Relaxed structures from a DFT study of Fe on S's site in free-standing monolayer 2H-MoS2

They can include metastable forms and reference structures, such as a clean host or a free molecule. Learned potentials proposed many of the starting structures, and made any amorphous part.

A slab (FeMo36S71, charge -2, net moment 6 μB), relaxed in r2SCAN+rVV10:
108
Lattice="19.0338 0 0 -9.5169 16.4837 0 0 0 19" pbc="T T F"
S 0.001 1.832 7.842
S 3.219 1.809 7.869
S 15.816 1.81 7.867
S -1.591 4.626 7.87
S 1.591 4.625 7.87
S 4.764 4.581 7.948
S 14.271 4.582 7.947
S 0 7.351 7.937
S 9.518 12.813 7.949
S -7.893 15.543 7.877
S 7.895 15.543 7.875
S -4.734 15.551 7.936
S 4.735 15.552 7.935
S 6.357 1.831 7.953
S 9.517 1.831 7.972
S 12.678 1.831 7.952
S 7.935 4.58 7.973
S 11.1 4.58 7.973
S -3.179 7.338 7.952
S 3.18 7.338 7.951
S 6.346 7.328 7.974
S 9.518 7.325 7.981
S 12.689 7.328 7.974
S -4.759 10.071 7.973
S -1.586 10.081 7.964
S 1.587 10.081 7.964
S 4.76 10.071 7.972
S 7.931 10.072 7.975
S 11.104 10.072 7.975
S -6.339 12.811 7.955
S -3.166 12.815 7.965
S 0 12.819 7.969
S 3.167 12.815 7.964
S 6.34 12.811 7.953
S -1.577 15.565 7.963
S 1.577 15.565 7.963
Mo 1.61 2.755 9.359
Mo 17.425 2.755 9.359
Mo 9.517 16.471 9.366
Mo 3.175 0.002 9.453
Mo 9.518 -0.001 9.522
Mo 15.86 0.002 9.451
Mo 4.746 2.737 9.482
Mo 7.927 2.745 9.522
Mo 11.108 2.745 9.522
Mo 14.288 2.737 9.481
Mo -3.157 5.491 9.481
Mo 0 5.49 9.451
Mo 3.158 5.492 9.481
Mo 6.34 5.49 9.518
Mo 9.517 5.492 9.53
Mo 12.695 5.49 9.518
Mo -4.753 8.238 9.523
Mo -1.588 8.242 9.506
Mo 1.589 8.242 9.505
Mo 4.754 8.238 9.522
Mo 7.93 8.242 9.531
Mo 11.105 8.242 9.531
Mo -6.343 10.994 9.524
Mo -3.171 10.988 9.523
Mo 0 10.988 9.52
Mo 3.172 10.988 9.522
Mo 6.344 10.994 9.523
Mo 9.517 10.997 9.52
Mo -4.757 13.735 9.506
Mo -1.585 13.736 9.521
Mo 1.586 13.737 9.52
Mo 4.758 13.735 9.505
Mo -7.93 13.75 9.486
Mo 7.93 13.75 9.484
Mo -3.171 16.48 9.505
Mo 3.172 16.48 9.504
S 3.095 1.825 11.005
S 15.94 1.826 11.003
S -1.54 4.507 11.002
S 1.541 4.508 11.001
S 4.731 4.563 11.043
S 14.304 4.563 11.043
S 0 7.299 11.036
S 9.517 12.851 11.048
S -7.965 15.643 11.003
S -4.778 15.578 11.039
S 4.779 15.579 11.038
S 7.966 15.642 11.001
S 6.318 1.829 11.058
S 9.518 1.83 11.075
S 12.717 1.829 11.057
S 7.923 4.575 11.077
S 11.112 4.574 11.077
S -3.158 7.304 11.06
S 3.159 7.304 11.059
S 6.336 7.32 11.077
S 9.517 7.324 11.084
S 12.699 7.32 11.077
S -4.756 10.072 11.076
S -1.583 10.065 11.071
S 1.584 10.065 11.071
S 4.757 10.072 11.075
S 7.933 10.084 11.077
S 11.102 10.083 11.078
S -6.354 12.844 11.061
S -3.178 12.825 11.071
S 0.001 12.819 11.074
S 3.179 12.825 11.07
S 6.355 12.844 11.059
S -1.591 15.571 11.071
S 1.593 15.571 11.07
Fe -0.001 1.847 11.158

A slab (FeMo36S71, charge -2, net moment 4 μB), relaxed in HSE06:
108
Lattice="18.902 0 0 -9.451 16.3696 0 0 0 19" pbc="T T F"
S 0.001 1.823 7.834
S 3.213 1.793 7.837
S 15.692 1.793 7.837
S -1.576 4.595 7.846
S 1.576 4.593 7.847
S -7.823 15.437 7.84
S 7.824 15.437 7.84
S 6.324 1.813 7.905
S 9.452 1.815 7.923
S 12.58 1.813 7.905
S 7.88 4.549 7.926
S 11.023 4.549 7.926
S 4.733 4.553 7.905
S 14.17 4.554 7.905
S -3.153 7.288 7.914
S 0.001 7.297 7.902
S 3.154 7.287 7.914
S 6.302 7.282 7.93
S 9.452 7.281 7.935
S 12.601 7.282 7.93
S -4.723 10.005 7.931
S -1.574 10.01 7.924
S 1.575 10.009 7.924
S 4.724 10.005 7.931
S 7.875 10.008 7.932
S 11.028 10.008 7.932
S -6.29 12.724 7.914
S -3.139 12.723 7.921
S 0.001 12.726 7.925
S 3.141 12.723 7.921
S 6.292 12.724 7.914
S 9.452 12.735 7.913
S -4.693 15.442 7.892
S -1.563 15.45 7.917
S 1.565 15.45 7.917
S 4.695 15.442 7.893
Mo 1.627 2.732 9.325
Mo 17.276 2.735 9.324
Mo 9.451 16.335 9.323
Mo 3.174 -0.001 9.41
Mo 15.731 -0.001 9.41
Mo 4.736 2.717 9.431
Mo 14.168 2.717 9.431
Mo -3.141 5.457 9.437
Mo 0 5.461 9.42
Mo 3.141 5.456 9.437
Mo -7.865 13.657 9.44
Mo 7.866 13.657 9.44
Mo 7.879 2.725 9.468
Mo 11.025 2.725 9.468
Mo 6.3 5.456 9.465
Mo 9.452 5.457 9.476
Mo 12.603 5.457 9.465
Mo -4.721 8.186 9.475
Mo -1.573 8.189 9.462
Mo 1.574 8.189 9.462
Mo 4.722 8.185 9.475
Mo 7.875 8.19 9.48
Mo 11.028 8.19 9.48
Mo -6.297 10.919 9.475
Mo -3.145 10.913 9.476
Mo 0.001 10.913 9.475
Mo 3.147 10.913 9.476
Mo 6.298 10.919 9.475
Mo 9.452 10.924 9.471
Mo -4.714 13.638 9.458
Mo -1.57 13.637 9.471
Mo 1.572 13.637 9.471
Mo 4.715 13.638 9.458
Mo -3.138 16.363 9.454
Mo 0.001 16.364 9.469
Mo 3.139 16.363 9.454
S 3.102 1.815 10.951
S 6.289 1.813 11.001
S 9.452 1.815 11.016
S 12.615 1.813 11.001
S 15.802 1.816 10.951
S -1.542 4.474 10.953
S 1.542 4.473 10.953
S 4.707 4.532 10.986
S 7.87 4.543 11.016
S 11.033 4.543 11.016
S 14.196 4.532 10.986
S -3.136 7.257 11.008
S 0.001 7.255 10.993
S 3.138 7.257 11.008
S 6.295 7.271 11.02
S 9.452 7.277 11.025
S 12.608 7.271 11.02
S -4.722 10.006 11.022
S -1.572 9.997 11.02
S 1.574 9.997 11.02
S 4.723 10.005 11.023
S 7.877 10.017 11.022
S 11.026 10.017 11.022
S -3.15 12.735 11.018
S 0.001 12.73 11.022
S 3.151 12.734 11.018
S -6.304 12.756 11.007
S 6.305 12.756 11.007
S 9.452 12.769 10.992
S -7.901 15.537 10.952
S -4.73 15.468 10.986
S -1.576 15.459 11.015
S 1.578 15.459 11.015
S 4.732 15.468 10.986
S 7.903 15.537 10.953
Fe 0.001 1.79 11.166

A slab (FeMo36S71, charge +1, net moment 3 μB), relaxed in HSE06:
108
Lattice="18.902 0 0 -9.451 16.3696 0 0 0 19" pbc="T T F"
S 0 1.82 7.761
S 3.166 1.83 7.805
S 15.736 1.83 7.806
S -1.591 4.557 7.806
S 1.591 4.558 7.805
S -7.876 15.444 7.806
S 7.876 15.444 7.806
S 6.303 1.83 7.874
S 9.451 1.827 7.886
S 12.6 1.83 7.875
S 4.732 4.553 7.874
S 7.878 4.553 7.89
S 11.024 4.553 7.89
S 14.17 4.553 7.875
S -3.159 7.274 7.875
S 0 7.286 7.857
S 3.159 7.274 7.874
S 6.305 7.277 7.89
S 9.451 7.277 7.895
S 12.597 7.277 7.89
S -4.731 10.002 7.886
S -1.579 10.006 7.875
S 1.579 10.006 7.875
S 4.731 10.002 7.886
S 7.878 10.002 7.89
S 11.024 10.002 7.89
S -6.308 12.727 7.875
S -3.152 12.73 7.875
S 0 12.734 7.877
S 3.152 12.73 7.875
S 6.308 12.727 7.875
S 9.451 12.726 7.875
S -4.718 15.457 7.857
S -1.573 15.465 7.875
S 1.573 15.465 7.875
S 4.718 15.457 7.858
Mo 0 0.026 9.31
Mo -1.555 2.718 9.309
Mo 1.555 2.718 9.308
Mo 3.126 0.016 9.368
Mo 6.294 0.007 9.416
Mo 9.451 0.004 9.427
Mo 12.608 0.007 9.416
Mo 15.776 0.016 9.368
Mo 4.708 2.73 9.41
Mo 7.871 2.732 9.434
Mo 11.031 2.732 9.434
Mo 14.194 2.73 9.411
Mo -3.141 5.443 9.411
Mo 0 5.43 9.368
Mo 3.141 5.443 9.41
Mo 6.298 5.457 9.435
Mo 9.451 5.458 9.442
Mo 12.604 5.457 9.435
Mo -4.725 8.181 9.434
Mo -1.576 8.178 9.416
Mo 1.577 8.178 9.416
Mo 4.725 8.181 9.434
Mo 7.876 8.187 9.442
Mo 11.026 8.187 9.442
Mo -6.305 10.918 9.434
Mo -3.152 10.914 9.427
Mo 0 10.911 9.423
Mo 3.152 10.914 9.427
Mo 6.305 10.918 9.434
Mo 9.451 10.918 9.435
Mo -4.733 13.646 9.416
Mo -1.578 13.645 9.423
Mo 1.578 13.645 9.423
Mo 4.733 13.646 9.416
Mo -7.885 13.659 9.411
Mo 7.885 13.659 9.411
S 3.068 1.812 10.92
S 15.834 1.812 10.92
S -1.526 4.482 10.92
S 1.527 4.482 10.92
S 0 7.243 10.942
S -7.909 15.537 10.921
S -4.754 15.479 10.942
S 4.754 15.479 10.942
S 7.909 15.537 10.921
S 6.279 1.82 10.968
S 9.451 1.819 10.979
S 12.623 1.82 10.968
S 4.711 4.54 10.968
S 7.871 4.546 10.987
S 11.031 4.546 10.987
S 14.191 4.54 10.968
S -3.139 7.259 10.968
S 3.139 7.259 10.968
S 6.296 7.274 10.987
S 9.451 7.277 10.991
S 12.606 7.274 10.987
S -4.724 10.006 10.979
S -1.574 9.997 10.969
S 1.574 9.996 10.969
S 4.724 10.006 10.979
S 7.876 10.011 10.987
S 11.026 10.011 10.987
S -3.157 12.739 10.969
S 0 12.734 10.969
S 3.157 12.739 10.969
S -6.311 12.752 10.968
S 6.311 12.752 10.968
S 9.451 12.75 10.968
S -1.583 15.465 10.969
S 1.584 15.465 10.969
Fe 0.003 1.822 11.239

A slab (FeMo36S71, net moment 4 μB), relaxed in HSE06:
108
Lattice="18.902 0 0 -9.451 16.3696 0 0 0 19" pbc="T T F"
S 0 1.825 7.791
S 3.204 1.802 7.805
S 15.696 1.799 7.803
S -1.584 4.578 7.823
S 1.585 4.572 7.827
S 6.319 1.816 7.883
S 9.451 1.817 7.897
S 12.583 1.816 7.882
S 4.735 4.554 7.887
S 7.88 4.552 7.904
S 11.021 4.552 7.904
S 14.166 4.555 7.885
S -3.159 7.277 7.9
S 0.001 7.281 7.889
S 3.159 7.274 7.901
S 6.306 7.282 7.914
S 9.451 7.284 7.919
S 12.596 7.283 7.913
S -4.732 10.004 7.917
S -1.578 9.999 7.907
S 1.579 9.999 7.908
S 4.733 10.003 7.918
S 7.88 10.01 7.924
S 11.022 10.01 7.923
S -6.311 12.732 7.909
S -3.149 12.72 7.903
S 0.001 12.721 7.904
S 3.151 12.72 7.904
S 6.313 12.732 7.911
S 9.451 12.737 7.915
S -4.709 15.442 7.877
S -1.568 15.45 7.893
S 1.57 15.45 7.893
S 4.711 15.442 7.878
S -7.884 15.456 7.853
S 7.886 15.457 7.855
Mo 1.614 2.697 9.303
Mo 17.284 2.705 9.296
Mo 3.15 0.008 9.392
Mo 15.754 0.009 9.393
Mo 0.005 0.057 9.371
Mo 4.728 2.719 9.414
Mo 7.877 2.726 9.445
Mo 11.025 2.726 9.444
Mo 14.174 2.72 9.412
Mo 0 5.43 9.397
Mo 3.145 5.438 9.427
Mo 15.756 5.441 9.424
Mo 12.6 5.455 9.449
Mo -1.576 8.173 9.446
Mo 1.577 8.173 9.447
Mo -4.726 13.641 9.444
Mo -1.574 13.636 9.448
Mo 1.576 13.636 9.448
Mo 4.727 13.641 9.445
Mo -7.883 13.666 9.449
Mo 7.885 13.667 9.45
Mo -3.146 16.367 9.431
Mo 0.001 16.365 9.443
Mo 3.148 16.367 9.431
Mo 6.302 5.454 9.45
Mo 9.451 5.457 9.458
Mo 4.726 8.179 9.462
Mo 7.877 8.189 9.469
Mo 11.026 8.189 9.468
Mo 14.177 8.18 9.46
Mo -6.304 10.92 9.466
Mo -3.15 10.908 9.458
Mo 0.001 10.904 9.454
Mo 3.151 10.908 9.459
Mo 6.305 10.92 9.467
Mo 9.452 10.924 9.471
S 3.107 1.806 10.938
S 15.797 1.81 10.936
S -1.54 4.455 10.935
S 1.538 4.452 10.936
S 6.289 1.814 10.979
S 9.451 1.814 10.992
S 12.614 1.815 10.978
S 4.716 4.528 10.976
S 7.873 4.54 10.999
S 11.03 4.54 10.999
S 14.187 4.529 10.974
S -3.141 7.248 10.992
S 0 7.235 10.972
S 3.141 7.247 10.993
S 6.298 7.267 11.009
S 9.451 7.273 11.013
S 12.605 7.268 11.008
S -4.724 10.002 11.009
S -1.573 9.989 11.001
S 1.574 9.989 11.001
S 4.725 10.002 11.01
S 7.876 10.011 11.018
S 11.027 10.011 11.018
S -3.152 12.734 10.998
S 0.001 12.728 10.997
S 3.153 12.734 10.999
S -6.306 12.756 11.001
S 6.308 12.756 11.001
S 9.452 12.761 11.006
S -7.893 15.549 10.957
S -4.738 15.473 10.966
S -1.578 15.46 10.989
S 1.58 15.46 10.989
S 4.74 15.474 10.967
S 7.899 15.552 10.956
Fe -0.007 2.001 11.209

A slab (FeMo36S71, charge -1, net moment 5 μB), relaxed in HSE06:
108
Lattice="18.902 0 0 -9.451 16.3696 0 0 0 19" pbc="T T F"
S 0 1.821 7.822
S 3.193 1.801 7.842
S 15.709 1.801 7.842
S -1.579 4.596 7.842
S 1.58 4.596 7.842
S -7.837 15.434 7.842
S 7.838 15.434 7.842
S 6.313 1.819 7.913
S 9.451 1.82 7.929
S 12.589 1.819 7.913
S 7.878 4.549 7.929
S 11.024 4.549 7.929
S 4.731 4.552 7.91
S 14.171 4.552 7.91
S -3.155 7.289 7.913
S 0 7.302 7.901
S 3.156 7.288 7.913
S 6.302 7.279 7.93
S 9.451 7.277 7.935
S 12.6 7.279 7.93
S -4.725 10.006 7.929
S -1.576 10.014 7.922
S 1.576 10.014 7.922
S 4.725 10.006 7.929
S 7.875 10.003 7.93
S 11.027 10.003 7.93
S -6.293 12.724 7.913
S -3.143 12.729 7.922
S 0 12.734 7.926
S 3.144 12.729 7.922
S 6.294 12.724 7.914
S 9.451 12.727 7.911
S -4.704 15.449 7.901
S 4.704 15.449 7.901
S -1.568 15.458 7.922
S 1.568 15.458 7.922
Mo 1.598 2.744 9.33
Mo 17.304 2.744 9.329
Mo 9.451 16.343 9.329
Mo 3.151 0.001 9.416
Mo 15.752 0.001 9.416
Mo 4.72 2.721 9.44
Mo 14.182 2.721 9.44
Mo -3.14 5.458 9.441
Mo 0 5.46 9.415
Mo 3.14 5.458 9.441
Mo -7.871 13.652 9.441
Mo 7.872 13.652 9.441
Mo 6.305 0 9.46
Mo 9.451 -0.001 9.474
Mo 12.598 0 9.46
Mo 7.874 2.728 9.474
Mo 11.028 2.728 9.474
Mo 6.298 5.457 9.47
Mo 9.451 5.457 9.48
Mo 12.605 5.457 9.47
Mo -4.723 8.186 9.474
Mo -1.575 8.191 9.46
Mo 1.575 8.191 9.46
Mo 4.723 8.186 9.474
Mo 7.875 8.187 9.48
Mo 11.028 8.187 9.48
Mo -6.3 10.918 9.474
Mo -3.148 10.916 9.474
Mo 0 10.916 9.472
Mo 3.148 10.916 9.474
Mo 6.3 10.918 9.474
Mo 9.451 10.918 9.471
Mo -4.722 13.641 9.46
Mo -1.574 13.642 9.473
Mo 1.574 13.642 9.473
Mo 4.722 13.641 9.46
S 3.083 1.817 10.958
S 6.281 1.818 11.007
S 9.451 1.819 11.021
S 12.621 1.818 11.007
S 15.82 1.817 10.958
S -1.538 4.492 10.958
S 1.538 4.492 10.958
S 4.705 4.537 10.994
S 7.869 4.546 11.022
S 11.033 4.546 11.022
S 14.197 4.537 10.994
S -3.138 7.262 11.007
S 0 7.259 10.989
S 3.138 7.262 11.007
S 6.294 7.273 11.022
S 9.451 7.277 11.027
S 12.608 7.272 11.022
S -4.724 10.006 11.021
S -1.574 10.001 11.018
S 1.574 10.001 11.018
S 4.724 10.006 11.021
S 7.877 10.013 11.022
S 11.026 10.013 11.022
S -3.153 12.737 11.018
S 0 12.734 11.021
S 3.154 12.737 11.018
S -6.308 12.752 11.008
S 6.308 12.752 11.008
S 9.451 12.758 10.995
S -7.907 15.523 10.958
S -4.741 15.471 10.989
S -1.58 15.463 11.018
S 1.58 15.463 11.018
S 4.742 15.471 10.989
S 7.907 15.523 10.959
Fe -0.001 1.818 11.178

A slab (FeMo36S71, charge +1, net moment 3 μB), relaxed in rev-vdW-DF2:
108
Lattice="19.0201 0 0 -9.5101 16.4719 0 0 0 19" pbc="T T F"
S 0 1.83 7.8
S 3.192 1.833 7.855
S 6.345 1.839 7.927
S 9.51 1.836 7.94
S 12.676 1.839 7.928
S 15.831 1.835 7.859
S -1.599 4.589 7.859
S 1.598 4.593 7.855
S 4.762 4.58 7.925
S 7.928 4.579 7.943
S 11.093 4.579 7.943
S 14.258 4.579 7.927
S -3.179 7.319 7.929
S -0.001 7.335 7.911
S 3.179 7.321 7.927
S 6.345 7.321 7.943
S 9.51 7.321 7.948
S 12.676 7.321 7.944
S -4.761 10.063 7.941
S -1.589 10.068 7.931
S 1.588 10.068 7.93
S 4.76 10.063 7.94
S 7.927 10.062 7.943
S 11.093 10.062 7.943
S -6.346 12.803 7.928
S -3.171 12.807 7.931
S 0 12.811 7.933
S 3.17 12.807 7.93
S 6.345 12.804 7.927
S 9.51 12.803 7.926
S -7.919 15.537 7.857
S -4.743 15.549 7.911
S 4.743 15.55 7.911
S 7.918 15.538 7.857
S -1.582 15.559 7.931
S 1.581 15.559 7.931
Mo 0 0.025 9.377
Mo 3.149 0.012 9.438
Mo 15.87 0.012 9.44
Mo -1.561 2.731 9.381
Mo 1.565 2.734 9.374
Mo 0 5.467 9.439
Mo 6.335 0.005 9.49
Mo 9.51 0.003 9.503
Mo 12.685 0.005 9.491
Mo 4.737 2.744 9.481
Mo 7.921 2.748 9.508
Mo 11.1 2.747 9.508
Mo 14.283 2.744 9.483
Mo -3.16 5.475 9.483
Mo 3.16 5.476 9.48
Mo 6.338 5.489 9.507
Mo 9.51 5.491 9.515
Mo 12.683 5.489 9.509
Mo -1.587 8.229 9.491
Mo 1.587 8.229 9.49
Mo 4.755 8.231 9.507
Mo 7.925 8.236 9.515
Mo 11.095 8.236 9.516
Mo 14.265 8.231 9.509
Mo -3.173 10.98 9.503
Mo 0 10.978 9.499
Mo 3.172 10.98 9.502
Mo 6.344 10.984 9.508
Mo 9.51 10.984 9.508
Mo 12.676 10.984 9.508
Mo -7.933 13.743 9.482
Mo -4.763 13.728 9.491
Mo -1.588 13.728 9.499
Mo 1.588 13.728 9.499
Mo 4.762 13.728 9.49
Mo 7.932 13.742 9.481
S 3.087 1.822 11.009
S 15.933 1.821 11.011
S -1.535 4.508 11.011
S 1.537 4.508 11.008
S 0 7.287 11.037
S -7.959 15.634 11.01
S -4.784 15.574 11.036
S 4.783 15.573 11.037
S 7.959 15.632 11.009
S 6.317 1.831 11.061
S 9.51 1.83 11.074
S 12.703 1.831 11.062
S 4.738 4.566 11.058
S 7.92 4.574 11.08
S 11.1 4.573 11.081
S 14.281 4.566 11.06
S -3.159 7.301 11.063
S 3.159 7.301 11.061
S 6.336 7.317 11.08
S 9.51 7.321 11.085
S 12.684 7.317 11.081
S -4.755 10.066 11.075
S -1.584 10.057 11.066
S 1.584 10.057 11.065
S 4.755 10.066 11.074
S 7.926 10.071 11.08
S 11.094 10.071 11.081
S -6.352 12.831 11.062
S -3.178 12.817 11.065
S 0 12.811 11.065
S 3.177 12.817 11.065
S 6.352 12.831 11.061
S 9.51 12.83 11.059
S -1.594 15.561 11.065
S 1.593 15.56 11.065
Fe 0.017 1.83 11.2

A slab (FeMo36S71, net moment 4 μB), relaxed in rev-vdW-DF2:
108
Lattice="19.0201 0 0 -9.5101 16.4719 0 0 0 19" pbc="T T F"
S 0 1.839 7.82
S 3.232 1.809 7.837
S 15.788 1.809 7.837
S 6.363 1.828 7.918
S 9.51 1.83 7.934
S 12.657 1.828 7.918
S -1.594 4.608 7.863
S 1.594 4.606 7.864
S 4.766 4.587 7.923
S 7.93 4.584 7.942
S 11.089 4.584 7.942
S 14.253 4.587 7.922
S -3.18 7.324 7.941
S 0 7.33 7.932
S 3.18 7.323 7.942
S -1.588 10.063 7.95
S -3.169 12.8 7.945
S 0 12.8 7.945
S 3.169 12.8 7.945
S -4.734 15.537 7.914
S -1.577 15.546 7.931
S 1.577 15.546 7.932
S 4.735 15.537 7.915
S -7.931 15.558 7.896
S 7.932 15.559 7.897
S 6.345 7.333 7.954
S 9.51 7.334 7.959
S 12.674 7.333 7.954
S -4.763 10.069 7.96
S 1.589 10.062 7.95
S 4.762 10.068 7.96
S 7.929 10.077 7.965
S 11.091 10.077 7.965
S -6.351 12.815 7.951
S 6.351 12.815 7.951
S 9.51 12.823 7.956
Mo 3.177 0.01 9.449
Mo 15.844 0.011 9.45
Mo 0.002 0.071 9.438
Mo 1.631 2.716 9.352
Mo 17.389 2.718 9.352
Mo 6.346 -0.002 9.489
Mo 12.674 -0.001 9.489
Mo 4.762 2.738 9.466
Mo 7.927 2.745 9.502
Mo 11.093 2.745 9.502
Mo 14.259 2.738 9.466
Mo -0.001 5.465 9.456
Mo 3.164 5.474 9.484
Mo 6.341 5.492 9.508
Mo 9.51 5.495 9.517
Mo 12.679 5.492 9.507
Mo 15.856 5.475 9.483
Mo -4.755 8.234 9.522
Mo -1.587 8.225 9.509
Mo 1.586 8.225 9.509
Mo 4.755 8.233 9.523
Mo 7.926 8.244 9.53
Mo 11.094 8.244 9.529
Mo -6.344 10.992 9.529
Mo -3.17 10.978 9.521
Mo 0 10.973 9.517
Mo 3.17 10.978 9.521
Mo 6.344 10.992 9.529
Mo 9.51 10.998 9.533
Mo -4.754 13.728 9.505
Mo -1.584 13.722 9.509
Mo 1.585 13.722 9.509
Mo 4.754 13.728 9.506
Mo -7.931 13.759 9.51
Mo 7.932 13.759 9.51
Mo 0 16.469 9.502
S 3.132 1.821 11.01
S 15.89 1.823 11.01
S -1.549 4.478 11.014
S 1.546 4.477 11.014
S -4.765 15.572 11.046
S 4.766 15.573 11.046
S -7.941 15.654 11.038
S 7.943 15.655 11.038
S 6.329 1.828 11.055
S 9.51 1.827 11.07
S 12.691 1.829 11.055
S 4.745 4.556 11.052
S 7.922 4.571 11.077
S 11.098 4.571 11.077
S 14.274 4.557 11.051
S -3.161 7.292 11.074
S 0 7.279 11.054
S 3.161 7.291 11.074
S 6.337 7.314 11.089
S 9.51 7.321 11.094
S 12.683 7.314 11.088
S -4.755 10.067 11.091
S -1.584 10.052 11.084
S 1.584 10.052 11.084
S 4.755 10.066 11.092
S 7.925 10.078 11.099
S 11.095 10.078 11.099
S -6.346 12.841 11.082
S -3.171 12.815 11.08
S 0 12.809 11.079
S 3.172 12.816 11.08
S 6.347 12.841 11.082
S 9.51 12.848 11.086
S -1.588 15.559 11.068
S 1.588 15.559 11.068
Fe -0.001 2.033 11.18

A slab (FeMo36S71, charge -1, net moment 5 μB), relaxed in rev-vdW-DF2:
108
Lattice="19.0201 0 0 -9.5101 16.4719 0 0 0 19" pbc="T T F"
S 0 1.83 7.84
S 3.21 1.81 7.867
S 6.351 1.83 7.936
S 12.669 1.83 7.935
S 15.811 1.811 7.866
S -1.588 4.619 7.866
S 1.587 4.619 7.866
S 4.759 4.578 7.932
S 14.26 4.578 7.932
S -3.175 7.331 7.935
S 0 7.349 7.918
S 3.175 7.331 7.935
S -1.586 10.075 7.942
S 1.586 10.075 7.942
S -6.334 12.802 7.936
S -3.163 12.806 7.942
S 0 12.812 7.945
S 3.163 12.806 7.942
S 6.334 12.802 7.935
S 9.51 12.807 7.933
S -7.888 15.533 7.867
S -4.731 15.543 7.919
S 4.731 15.543 7.918
S 7.888 15.533 7.866
S -1.577 15.553 7.942
S 1.577 15.553 7.942
S 9.51 1.831 7.951
S 7.927 4.576 7.953
S 11.093 4.576 7.953
S 6.341 7.322 7.953
S 9.51 7.321 7.959
S 12.679 7.323 7.953
S -4.756 10.066 7.951
S 4.755 10.066 7.95
S 7.924 10.064 7.953
S 11.096 10.064 7.953
Mo 1.602 2.755 9.377
Mo 17.418 2.756 9.377
Mo 9.51 16.452 9.377
Mo 4.747 2.735 9.483
Mo 7.923 2.743 9.517
Mo 11.098 2.743 9.516
Mo 14.273 2.736 9.482
Mo -3.158 5.488 9.483
Mo -0.001 5.496 9.455
Mo 3.157 5.489 9.482
Mo 6.335 5.488 9.513
Mo 9.51 5.489 9.524
Mo 12.685 5.488 9.513
Mo -4.752 8.235 9.516
Mo -1.584 8.241 9.5
Mo 1.584 8.241 9.5
Mo 4.751 8.235 9.516
Mo 7.923 8.237 9.523
Mo 11.096 8.237 9.524
Mo -6.339 10.985 9.517
Mo -3.168 10.982 9.515
Mo 0 10.983 9.512
Mo 3.168 10.983 9.514
Mo 6.339 10.985 9.516
Mo 9.51 10.987 9.513
Mo -7.92 13.739 9.483
Mo -4.75 13.725 9.501
Mo -1.584 13.726 9.513
Mo 1.583 13.726 9.512
Mo 4.75 13.725 9.5
Mo 7.92 13.739 9.482
Mo -6.335 16.469 9.456
Mo -3.166 16.469 9.501
Mo 0 16.47 9.515
Mo 3.166 16.469 9.5
Mo 6.335 16.469 9.455
S 3.098 1.821 11.022
S 15.923 1.822 11.021
S -1.542 4.517 11.021
S 1.541 4.518 11.02
S 0 7.305 11.05
S -7.953 15.624 11.022
S 4.769 15.565 11.05
S 7.953 15.623 11.021
S 6.319 1.826 11.07
S 9.51 1.828 11.083
S 12.701 1.826 11.069
S 4.73 4.562 11.056
S 7.917 4.572 11.085
S 11.103 4.572 11.085
S 14.289 4.562 11.057
S -3.156 7.305 11.069
S 3.155 7.305 11.069
S 6.332 7.316 11.085
S 9.51 7.321 11.091
S 12.687 7.316 11.085
S -4.753 10.067 11.083
S -1.583 10.062 11.078
S 1.583 10.062 11.078
S 4.752 10.068 11.083
S 7.925 10.075 11.085
S 11.094 10.075 11.085
S -6.347 12.832 11.07
S -3.173 12.815 11.079
S 0 12.811 11.081
S 3.173 12.815 11.078
S 6.346 12.832 11.069
S 9.51 12.839 11.057
S -4.769 15.565 11.051
S -1.589 15.557 11.079
S 1.59 15.558 11.078
Fe -0.002 1.831 11.16
